Relaxed surfaces of LaGaAc2N3 (P21)

Miller indices refer to the conventional cell with roughly a = 7.7 Å, b = 4.0 Å, c = 17.7 Å, beta = 96.2°. A slab's termination, or an adsorbate's site, needn't be the most stable one. Unless it was free, the lattice is the bulk crystal's, which may come from another functional.

A (001) slab with Ac8La4N12 beyond the crystal's formula (Ac16Ga4La8N24), relaxed in PBEsol:
52
Lattice="3.9823 0 0 0 7.6552 0 0 0 46.8926" pbc="T T F"
Ac 3.942 2.87 8.052
Ac 3.942 6.698 8.052
N 1.607 0.956 8.244
N 1.608 4.784 8.245
N 3.787 2.869 10.566
N 3.787 6.698 10.566
Ac 1.975 0.956 10.687
Ac 1.976 4.784 10.688
N 1.47 0.956 13.344
La 3.965 2.871 13.283
N 1.467 4.784 13.342
La 3.966 6.696 13.283
N 3.509 2.856 15.724
N 3.509 6.712 15.724
La 1.967 0.957 15.759
La 1.984 4.784 15.773
Ac 3.89 2.84 18.363
N 1.745 4.784 18.371
Ac 3.89 6.728 18.363
N 1.773 0.957 18.455
N 3.828 2.861 20.909
Ac 1.839 4.784 20.942
N 3.828 6.707 20.909
Ac 1.841 0.957 21.145
Ga 3.832 3.258 22.837
Ga 3.832 6.311 22.837
Ga 1.841 2.484 24.056
Ga 1.841 7.086 24.056
Ac 3.832 4.785 25.747
Ac 3.831 0.957 25.951
N 1.837 2.88 25.984
N 1.837 6.689 25.984
N 3.764 4.785 28.438
N 3.736 0.957 28.522
Ac 1.898 2.901 28.529
Ac 1.899 6.669 28.53
La 3.975 0.958 31.119
La 3.958 4.785 31.134
N 1.518 2.886 31.169
N 1.518 6.685 31.169
N 3.461 4.785 33.548
N 3.458 0.958 33.551
La 1.974 2.87 33.61
La 1.974 6.7 33.609
Ac 3.968 0.958 36.204
Ac 3.966 4.785 36.205
N 1.796 2.872 36.327
N 1.796 6.699 36.327
N 3.599 0.958 38.648
N 3.598 4.785 38.649
Ac 1.951 2.872 38.841
Ac 1.95 6.699 38.841

A (001) slab with Ac4La4N8 beyond the crystal's formula (Ac12Ga4La8N20), relaxed in PBEsol:
44
Lattice="3.9823 0 0 0 7.6552 0 0 0 41.5123" pbc="T T F"
Ac 1.909 0.957 8.039
Ac 1.912 4.785 8.035
N 3.579 2.87 8.243
N 3.579 6.7 8.243
N 1.672 0.957 10.512
N 1.674 4.784 10.503
La 3.967 2.875 10.582
La 3.967 6.694 10.582
La 1.953 0.957 13.059
N 3.446 2.858 13.074
La 1.969 4.785 13.084
N 3.447 6.712 13.074
Ac 3.888 2.841 15.67
N 1.778 4.785 15.668
Ac 3.888 6.729 15.671
N 1.801 0.957 15.75
N 3.83 2.861 18.219
Ac 1.841 4.785 18.249
N 3.83 6.708 18.22
Ac 1.847 0.957 18.451
Ga 3.832 3.256 20.145
Ga 3.832 6.314 20.146
Ga 1.841 2.486 21.367
Ga 1.841 7.083 21.367
Ac 3.838 4.785 23.061
Ac 3.832 0.957 23.264
N 1.838 2.881 23.293
N 1.838 6.689 23.293
N 3.769 0.957 25.845
Ac 1.897 2.901 25.842
N 3.792 4.785 25.762
Ac 1.897 6.668 25.841
La 3.96 0.957 28.428
N 1.455 2.884 28.438
N 1.456 6.685 28.439
La 3.944 4.785 28.454
La 1.975 2.866 30.93
La 1.976 6.703 30.93
N 3.665 0.957 31.009
N 3.663 4.784 31.001
N 1.587 2.872 33.269
N 1.588 6.697 33.269
Ac 3.903 0.957 33.477
Ac 3.9 4.785 33.473

A (001) slab with Ac8Ga4N8 beyond the crystal's formula (Ac16Ga8La4N20), relaxed in PBEsol:
48
Lattice="3.9823 0 0 0 7.6552 0 0 0 43.8162" pbc="T T F"
Ac 3.869 0.981 7.976
Ac 3.869 4.761 7.976
N 1.707 6.698 8.114
N 1.741 2.871 8.224
N 3.829 0.96 10.423
N 3.829 4.781 10.424
Ac 1.837 6.698 10.541
Ac 1.834 2.871 10.703
Ga 3.835 0.582 12.379
Ga 3.835 5.159 12.379
Ga 1.843 1.359 13.597
Ga 1.843 4.382 13.597
Ac 3.839 6.698 15.282
N 1.845 0.943 15.522
Ac 3.833 2.871 15.496
N 1.845 4.798 15.523
N 3.774 6.698 17.974
Ac 1.905 0.925 18.068
N 3.743 2.87 18.067
Ac 1.905 4.816 18.068
N 1.513 0.942 20.702
La 3.981 2.872 20.657
N 1.508 4.799 20.696
La 3.963 6.697 20.673
La 1.972 0.958 23.143
N 3.5 2.856 23.12
N 3.504 6.713 23.114
La 1.99 4.783 23.159
Ac 3.896 2.839 25.748
N 1.752 4.785 25.749
Ac 3.896 6.73 25.749
N 1.783 0.957 25.842
N 3.836 2.857 28.294
Ac 1.842 4.785 28.32
N 3.836 6.712 28.294
Ac 1.848 0.957 28.534
Ga 3.834 3.273 30.219
Ga 3.834 6.297 30.219
Ga 1.843 2.496 31.437
Ga 1.843 7.073 31.437
Ac 3.825 4.785 33.113
Ac 3.828 0.957 33.276
N 1.838 2.874 33.393
N 1.838 6.695 33.393
N 3.732 4.785 35.592
N 3.698 0.957 35.702
Ac 1.878 2.895 35.84
Ac 1.878 6.674 35.84

A (001) slab with Ac16Ga8N14 beyond the crystal's formula (Ac32Ga16La8N38), relaxed in PBEsol:
94
Lattice="7.6552 0 0 0 7.9646 0 0 0 43.8162" pbc="T T F"
Ac 5.154 3.978 7.562
Ac 0.778 0.013 7.877
Ac 4.58 0.054 7.97
Ac 1.335 4.068 7.978
N 6.919 2.396 8.052
N 6.575 6.31 8.08
N 2.69 6.364 8.243
N 3.295 2.486 8.304
N 4.765 0.125 10.415
N 0.933 0.167 10.4
N 1.048 4.117 10.414
Ac 6.744 2.117 10.482
Ac 6.697 6.134 10.527
Ac 2.79 6.198 10.742
Ac 2.88 2.096 10.751
Ga 5.143 4.112 12.292
Ga 0.529 0.145 12.393
Ga 5.156 0.143 12.386
Ga 0.568 4.11 12.362
Ga 1.345 2.134 13.598
Ga 4.414 2.157 13.601
Ga 1.335 6.101 13.593
Ga 4.431 6.078 13.595
Ac 6.694 0.131 15.311
Ac 6.7 4.112 15.309
Ac 2.88 0.134 15.482
N 0.937 2.126 15.519
N 4.795 2.104 15.534
Ac 2.877 4.12 15.493
N 0.93 6.108 15.514
N 4.794 6.128 15.534
N 6.711 0.196 17.973
N 6.698 4.175 17.976
N 2.864 0.215 18.062
Ac 0.935 2.068 18.068
Ac 4.812 2.067 18.079
N 2.876 4.203 18.07
Ac 4.814 6.045 18.077
Ac 0.935 6.054 18.068
La 6.702 0.007 20.678
N 0.945 2.447 20.707
N 4.805 2.458 20.707
La 2.875 3.968 20.665
La 6.704 3.988 20.679
N 0.941 6.429 20.704
N 4.803 6.445 20.706
La 2.873 7.95 20.663
N 2.858 0.465 23.122
N 6.719 0.454 23.122
N 6.72 4.439 23.123
N 2.861 4.457 23.122
La 0.96 5.982 23.149
La 0.96 1.996 23.15
La 4.789 1.975 23.165
La 4.79 5.962 23.164
Ac 2.851 0.074 25.75
Ac 6.728 0.077 25.761
N 4.787 2.212 25.758
Ac 2.849 4.054 25.75
Ac 6.728 4.064 25.759
N 4.799 6.188 25.766
N 0.966 2.184 25.852
N 0.952 6.169 25.855
N 2.868 0.111 28.294
N 6.726 0.133 28.31
Ac 4.786 2.128 28.335
N 2.869 4.135 28.294
N 6.733 4.116 28.314
Ac 4.782 6.106 28.346
Ac 0.963 2.12 28.518
Ac 0.969 6.104 28.517
Ga 6.319 0.141 30.23
Ga 3.249 0.164 30.227
Ga 3.232 4.085 30.234
Ga 6.328 4.109 30.235
Ga 2.507 6.115 31.442
Ga 7.134 6.117 31.435
Ga 2.519 2.119 31.536
Ga 7.095 2.118 31.466
Ac 4.782 0.104 33.078
Ac 4.873 4.205 33.086
Ac 0.918 0.124 33.346
Ac 0.967 4.141 33.301
N 6.615 2.125 33.415
N 2.898 6.097 33.413
N 6.731 6.139 33.428
N 4.367 0.493 35.525
N 4.973 4.371 35.585
N 1.089 4.317 35.748
N 0.743 0.403 35.776
Ac 6.328 2.075 35.85
Ac 3.083 6.026 35.858
Ac 6.885 5.984 35.951
Ac 2.508 1.985 36.267

A (001) slab with Ac16Ga8N14 beyond the crystal's formula (Ac32Ga16La8N38), relaxed in PBEsol:
94
Lattice="3.9823 0 0 0 15.3105 0 0 0 43.8162" pbc="T T F"
Ac 3.826 1.287 7.97
Ac 3.826 12.11 7.97
Ac 3.828 4.863 8.052
Ac 3.828 8.533 8.052
N 1.835 6.698 8.174
N 1.834 2.832 8.252
N 1.834 10.564 8.253
N 3.825 0.967 10.367
N 3.825 12.43 10.367
N 3.826 4.786 10.467
N 3.826 8.611 10.467
Ac 1.837 14.354 10.476
Ac 1.838 6.698 10.637
Ac 1.836 2.896 10.778
Ac 1.836 10.501 10.778
Ga 3.829 0.549 12.338
Ga 3.829 12.848 12.338
Ga 3.83 5.146 12.432
Ga 3.83 8.25 12.433
Ga 1.837 1.325 13.571
Ga 1.838 4.408 13.623
Ga 1.837 8.988 13.623
Ga 1.837 12.072 13.57
Ac 3.832 6.698 15.323
Ac 3.832 14.354 15.282
N 1.839 0.928 15.495
Ac 3.828 2.863 15.484
N 1.84 4.791 15.542
N 1.84 8.606 15.542
Ac 3.827 10.534 15.483
N 1.839 12.469 15.494
N 3.778 14.353 17.935
N 3.78 6.701 17.987
Ac 1.89 0.926 18.057
N 3.756 2.861 18.05
Ac 1.897 4.808 18.077
Ac 1.893 8.589 18.075
N 3.758 10.532 18.051
Ac 1.89 12.47 18.056
N 1.516 0.937 20.692
La 3.971 2.867 20.658
N 1.501 4.797 20.704
La 3.957 6.7 20.675
N 1.51 8.609 20.715
La 3.964 10.533 20.657
N 1.511 12.45 20.687
La 3.955 14.349 20.672
La 1.966 0.956 23.141
N 3.492 2.858 23.112
N 3.507 6.718 23.125
La 1.964 8.617 23.144
N 3.503 10.516 23.129
N 3.501 14.357 23.101
La 1.98 4.788 23.158
La 1.973 12.433 23.16
Ac 3.888 2.847 25.739
Ac 3.884 14.376 25.741
N 1.789 0.954 25.829
N 1.765 4.794 25.766
Ac 3.882 6.73 25.759
Ac 3.881 10.495 25.76
N 1.766 12.433 25.765
N 1.787 8.613 25.881
N 3.832 2.864 28.274
Ac 1.837 4.793 28.332
N 3.83 6.728 28.321
N 3.83 10.497 28.322
Ac 1.836 12.431 28.333
N 3.831 14.36 28.275
Ac 1.841 0.957 28.493
Ac 1.84 8.612 28.534
Ga 3.829 3.247 30.193
Ga 3.828 6.33 30.245
Ga 3.828 10.893 30.246
Ga 3.829 13.978 30.193
Ga 1.839 2.51 31.384
Ga 1.838 14.715 31.384
Ga 1.838 7.106 31.478
Ga 1.838 10.118 31.478
Ac 3.827 4.759 33.038
Ac 3.827 12.465 33.038
Ac 3.829 0.957 33.18
N 1.835 2.869 33.349
Ac 3.828 8.612 33.341
N 1.835 14.355 33.349
N 1.834 6.688 33.449
N 1.834 10.536 33.449
N 3.826 0.957 35.642
N 3.825 4.823 35.564
N 3.825 12.401 35.564
Ac 1.837 2.792 35.764
Ac 1.835 6.368 35.846
Ac 1.835 10.856 35.846
Ac 1.837 14.432 35.764

A (001) slab with Ac12La6N18 beyond the crystal's formula (Ac32Ga10La16N48), relaxed in PBEsol:
106
Lattice="3.9823 0 0 0 15.3105 0 0 0 50.2759" pbc="T T F"
Ga 1.757 12.441 7.796
Ac 0.046 2.905 9.742
Ac 0.046 6.661 9.742
Ac 3.804 10.394 9.709
N 1.693 12.434 9.721
Ac 3.804 14.483 9.71
N 1.678 0.925 9.934
N 1.678 8.639 9.933
N 1.734 4.782 9.951
N 3.839 2.859 12.228
N 3.839 6.705 12.227
N 3.736 10.553 12.224
N 3.736 14.323 12.223
Ac 1.852 12.438 12.306
Ac 1.969 0.98 12.399
Ac 2.041 4.783 12.41
Ac 1.969 8.585 12.398
N 1.453 0.95 15.036
La 3.97 2.868 15.008
N 1.467 4.783 15.04
La 3.97 6.698 15.008
N 1.456 8.615 15.036
La 3.943 10.55 14.964
N 1.51 12.438 14.993
La 3.942 14.325 14.964
N 3.505 2.849 17.421
N 3.505 6.717 17.421
N 3.524 10.532 17.41
N 3.525 14.345 17.41
La 1.964 0.933 17.456
La 1.987 4.783 17.486
La 1.964 8.633 17.456
La 1.962 12.438 17.47
N 1.773 0.952 20.127
Ac 3.886 2.833 20.059
N 1.743 4.783 20.054
Ac 3.887 6.734 20.059
N 1.773 8.615 20.128
Ac 3.878 10.501 20.063
N 1.752 12.439 20.064
Ac 3.878 14.377 20.063
N 3.824 2.858 22.601
Ac 1.833 4.783 22.635
N 3.825 6.709 22.6
N 3.825 10.514 22.604
Ac 1.832 12.44 22.645
N 3.824 14.366 22.606
Ac 1.835 0.956 22.844
Ac 1.834 8.612 22.844
Ga 3.826 3.253 24.53
Ga 3.826 6.313 24.528
Ga 3.826 10.906 24.532
Ga 3.826 13.975 24.533
Ga 1.835 2.489 25.746
Ga 1.835 7.077 25.742
Ga 1.835 10.146 25.744
Ga 1.835 14.739 25.748
Ac 3.826 4.786 27.432
Ac 3.825 12.44 27.432
Ac 3.824 0.958 27.641
Ac 3.823 8.612 27.631
N 1.833 2.883 27.674
N 1.833 6.686 27.67
N 1.833 10.538 27.672
N 1.834 14.343 27.676
N 3.764 4.79 30.149
N 3.764 12.437 30.148
N 3.735 0.958 30.222
Ac 1.895 2.908 30.217
Ac 1.887 6.675 30.213
N 3.743 8.613 30.211
Ac 1.887 10.551 30.213
Ac 1.895 14.318 30.217
La 3.978 0.958 32.79
La 3.955 4.808 32.82
La 3.953 8.614 32.806
La 3.955 12.419 32.819
N 1.514 2.893 32.855
N 1.533 6.707 32.866
N 1.533 10.52 32.866
N 1.514 14.335 32.855
N 3.459 0.959 35.236
N 3.444 4.791 35.24
N 3.447 12.437 35.24
La 1.979 2.874 35.268
La 1.951 6.727 35.312
N 3.501 8.614 35.283
La 1.952 10.502 35.312
La 1.979 14.353 35.268
Ac 0.05 0.959 37.866
Ac 3.96 4.761 37.877
Ac 3.96 12.467 37.877
N 1.848 2.882 38.048
Ac 3.843 8.614 37.97
N 1.848 14.346 38.049
N 1.745 6.729 38.053
N 1.745 10.499 38.052
N 3.725 0.96 40.325
N 3.669 4.816 40.342
N 3.669 12.413 40.343
Ac 2.037 2.837 40.534
Ac 2.037 14.391 40.534
Ac 1.812 6.569 40.566
N 3.684 8.617 40.555
Ac 1.813 10.658 40.567
Ga 3.748 8.61 42.48

A (001) slab with La4N4 beyond the crystal's formula (Ac8Ga4La8N16), relaxed in PBEsol:
36
Lattice="3.9823 0 0 0 7.6552 0 0 0 36.1504" pbc="T T F"
La 3.948 2.872 7.941
La 3.948 6.698 7.941
N 1.436 0.957 8.094
N 1.425 4.785 8.096
N 3.666 2.855 10.275
N 3.666 6.715 10.275
La 1.948 0.957 10.366
La 1.966 4.785 10.382
Ac 3.866 2.841 12.993
N 1.719 4.785 13.021
Ac 3.866 6.729 12.993
N 1.747 0.957 13.125
N 3.82 2.864 15.534
N 3.82 6.705 15.534
Ac 1.826 4.785 15.572
Ac 1.825 0.957 15.77
Ga 3.823 3.26 17.465
Ga 3.823 6.309 17.465
Ga 1.832 2.481 18.686
Ga 1.832 7.088 18.686
Ac 3.816 4.785 20.381
Ac 3.817 0.957 20.578
N 1.829 2.878 20.617
N 1.829 6.692 20.617
N 3.739 4.785 23.025
N 3.71 0.957 23.129
Ac 1.875 2.901 23.158
Ac 1.875 6.668 23.158
La 3.958 0.957 25.768
La 3.939 4.785 25.784
N 1.675 2.887 25.876
N 1.675 6.682 25.876
N 3.416 0.957 28.054
N 3.428 4.785 28.056
La 1.957 2.87 28.209
La 1.957 6.699 28.209
